Relaxed structures: R-3m KLuS2(10-14) on Fm-3m BaF2(111)

2 cells of KLuS2(10-14) on 4 of BaF2(111), with [1-210] along [1-21]; the film is strained by +1.8% and −4.0% in the plane and +0.4% along its normal. The learned potential PET-MAD placed the film on the substrate, for up to three pairs of terminations. DFT then relaxed up to 6 Å on each side of the interface, with the rest of the substrate held and the rest of the film rigid, and the same atoms of each slab alone.

The interface (24 Ba, 48 F, 14 K, 14 Lu and 28 S atoms), relaxed in r2SCAN+rVV10:
128
Lattice="0 7.5386 0 -8.7048 0 0 0 0 53.76" pbc="T T F"
F -6.528 3.768 7.12
F -2.176 3.768 7.12
F -4.352 7.537 7.12
F 0 7.537 7.12
Ba -6.532 1.251 7.946
Ba -2.179 1.251 7.946
Ba -4.355 5.02 7.946
Ba -0.003 5.02 7.946
F -4.353 2.509 8.853
F -0.001 2.509 8.853
F -6.529 6.278 8.853
F -2.177 6.278 8.853
F -6.528 1.258 10.59
F -2.175 1.258 10.59
F -4.352 5.028 10.59
F 0.001 5.028 10.59
Ba -4.357 2.512 11.499
Ba -0.004 2.512 11.499
Ba -6.533 6.282 11.499
Ba -2.181 6.282 11.499
F -4.352 0 12.4
F 0 0 12.4
F -6.529 3.769 12.4
F -2.176 3.769 12.4
F -4.352 2.513 14.177
F 0 2.513 14.177
F -6.529 6.282 14.177
F -2.176 6.282 14.177
Ba -4.352 0 15.066
Ba 0 0 15.066
Ba -6.529 3.769 15.066
Ba -2.176 3.769 15.066
F -6.529 1.256 15.954
F -2.176 1.256 15.954
F -4.352 5.026 15.954
F 0 5.026 15.954
F -4.352 0 17.731
F 0 0 17.731
F -6.529 3.769 17.731
F -2.176 3.769 17.731
Ba -6.529 1.256 18.619
Ba -2.176 1.256 18.619
Ba -4.352 5.026 18.619
Ba 0 5.026 18.619
F -4.352 2.513 19.508
F 0 2.513 19.508
F -6.529 6.282 19.508
F -2.176 6.282 19.508
F -6.529 1.256 21.285
F -2.176 1.256 21.285
F -4.352 5.026 21.285
F 0 5.026 21.285
Ba -2.168 6.288 22.148
Ba -4.341 2.49 22.185
Ba -0.016 2.516 22.173
Ba -6.528 6.29 22.226
F -8.666 0.049 23.086
F -6.518 3.731 23.079
F -2.195 3.774 23.095
F -4.367 7.522 23.17
F -2.075 6.36 24.675
F -4.266 2.463 24.878
F -0.065 2.573 24.859
F -6.709 6.155 24.922
Ba -6.507 3.639 25.672
Ba -8.647 0.084 25.823
Ba -2.256 3.852 25.776
Ba -4.118 7.491 25.88
F -4.547 5.049 26.448
F -6.308 1.195 26.5
F -1.972 1.482 26.958
F -1.717 5.96 27.125
S -8.448 3.658 28.47
K -5.808 5.523 28.992
S -8.347 7.439 29.009
Lu -1.533 1.74 29.09
K -5.909 1.766 29.064
S -3.354 3.65 29.22
Lu -1.483 5.578 29.164
S -3.441 7.428 29.295
S -1.527 1.775 31.784
S -1.528 5.534 31.836
K -7.742 3.653 31.877
Lu -3.397 3.65 31.952
K -7.747 7.424 32.012
Lu -3.409 7.426 31.972
S -5.272 1.777 32.149
S -5.271 5.532 32.134
S -3.378 3.644 34.658
S -3.378 7.414 34.658
Lu -5.261 1.776 34.851
K -0.908 1.776 34.851
Lu -5.261 5.545 34.851
K -0.908 5.545 34.851
S -7.142 3.678 35.046
S -7.142 7.448 35.046
S -5.213 1.76 37.554
S -5.213 5.529 37.554
Lu -7.096 3.661 37.746
K -2.743 3.66 37.747
Lu -7.096 7.43 37.746
K -2.743 7.429 37.747
S -0.273 1.794 37.942
S -0.273 5.563 37.942
S -7.049 3.644 40.449
S -7.049 7.414 40.449
K -4.579 1.776 40.642
Lu -0.227 1.776 40.642
K -4.579 5.545 40.642
Lu -0.227 5.545 40.642
S -2.108 3.678 40.837
S -2.108 7.448 40.837
S -0.204 1.783 43.374
S -0.204 5.552 43.374
S -3.977 1.784 43.61
K -6.478 3.668 43.557
Lu -2.06 3.667 43.552
S -3.977 5.553 43.61
K -6.478 7.437 43.557
Lu -2.06 7.436 43.552
Lu -4.085 1.784 46.193
S -2.171 3.669 46.249
Lu -4.085 5.553 46.193
S -2.171 7.438 46.249
K -8.349 1.784 46.614
S -5.819 3.668 46.615
K -8.349 5.553 46.614
S -5.819 7.438 46.615

The strained slab of R-3m KLuS2(10-14) alone (14 K, 14 Lu and 28 S atoms), relaxed in r2SCAN+rVV10:
56
Lattice="0 7.5386 0 -8.7048 0 0 0 0 32" pbc="T T F"
K -5.818 1.761 7.117
S -8.37 3.646 7.134
K -5.818 5.533 7.111
S -8.37 7.416 7.135
S -3.292 3.646 7.505
S -3.292 7.415 7.505
Lu -1.402 1.762 7.569
Lu -1.402 5.531 7.569
S -1.5 1.761 10.138
S -1.5 5.53 10.138
K -7.689 3.646 10.203
Lu -3.405 3.646 10.213
K -7.692 7.415 10.206
Lu -3.405 7.415 10.213
S -5.247 1.761 10.384
S -5.247 5.531 10.383
S -3.356 3.637 12.919
S -3.356 7.406 12.919
Lu -5.238 1.769 13.112
K -0.886 1.768 13.112
Lu -5.238 5.538 13.112
K -0.886 5.537 13.112
S -7.12 3.671 13.307
S -7.12 7.44 13.307
S -5.191 1.752 15.815
S -5.191 5.521 15.815
Lu -7.074 3.654 16.007
K -2.721 3.653 16.008
Lu -7.074 7.423 16.007
K -2.721 7.422 16.008
S -0.251 1.786 16.202
S -0.251 5.556 16.202
S -7.027 3.637 18.71
S -7.027 7.406 18.71
K -4.557 1.768 18.903
Lu -0.205 1.769 18.903
K -4.557 5.537 18.903
Lu -0.205 5.538 18.903
S -2.086 3.671 19.098
S -2.086 7.44 19.098
S -0.182 1.775 21.635
S -0.182 5.545 21.635
K -6.455 3.661 21.818
Lu -2.038 3.659 21.813
K -6.455 7.43 21.818
Lu -2.038 7.428 21.813
S -3.954 1.777 21.871
S -3.954 5.546 21.871
Lu -4.062 1.776 24.454
S -2.149 3.661 24.51
Lu -4.062 5.546 24.454
S -2.149 7.431 24.51
K -8.327 1.777 24.875
S -5.797 3.661 24.876
K -8.327 5.546 24.875
S -5.797 7.43 24.876
